Relaxed crystal structures

Ba3Cd2Sb4 (C2/m), relaxed in r2SCAN+rVV10:
{"group": "C2/m", "cell": {"a": 17.937, "b": 4.878, "c": 7.725, "beta": 112.17}, "sites": [["Ba", "2a", 0, 0, 0], ["Ba", "4i", 0.1426, 0, 0.5911], ["Cd", "4i", 0.3321, 0, 0.0293], ["Sb", "4i", 0.2074, 0, 0.1954], ["Sb", "4i", 0.4974, 0, 0.3152]]}

BaPt2Sb2 (P4/nmm), relaxed in r2SCAN+rVV10:
{"group": "P4/nmm", "origin": 2, "cell": {"a": 4.77, "c": 10.534}, "sites": [["Ba", "2c", 0.25, 0.25, 0.245], ["Pt", "2a", 0.75, 0.25, 0], ["Pt", "2c", 0.25, 0.25, 0.6194], ["Sb", "2b", 0.75, 0.25, 0.5], ["Sb", "2c", 0.25, 0.25, 0.8767]]}

BaPb2Sb (P4/mmm), relaxed in r2SCAN+rVV10:
{"group": "P4/mmm", "cell": {"a": 4.978, "c": 5.167}, "sites": [["Ba", "1a", 0, 0, 0], ["Sb", "1c", 0.5, 0.5, 0], ["Pb", "2e", 0, 0.5, 0.5]]}

BaPdSb3 (Pm-3m), relaxed in PBEsol:
{"group": "Pm-3m", "cell": {"a": 5.294}, "sites": [["Ba", "1a", 0, 0, 0], ["Pd", "1b", 0.5, 0.5, 0.5], ["Sb", "3c", 0, 0.5, 0.5]]}

BaPb2Sb2 (R-3m), relaxed in r2SCAN+rVV10:
{"group": "R-3m", "cell": {"a": 4.645, "c": 29.152}, "sites": [["Ba", "3a", 0, 0, 0], ["Pb", "6c", 0, 0, 0.2077], ["Sb", "6c", 0, 0, 0.409]]}

BaBiSb2 (P4/mmm), relaxed in r2SCAN+rVV10:
{"group": "P4/mmm", "cell": {"a": 5.076, "c": 4.876}, "sites": [["Ba", "1a", 0, 0, 0], ["Bi", "1c", 0.5, 0.5, 0], ["Sb", "2e", 0, 0.5, 0.5]]}
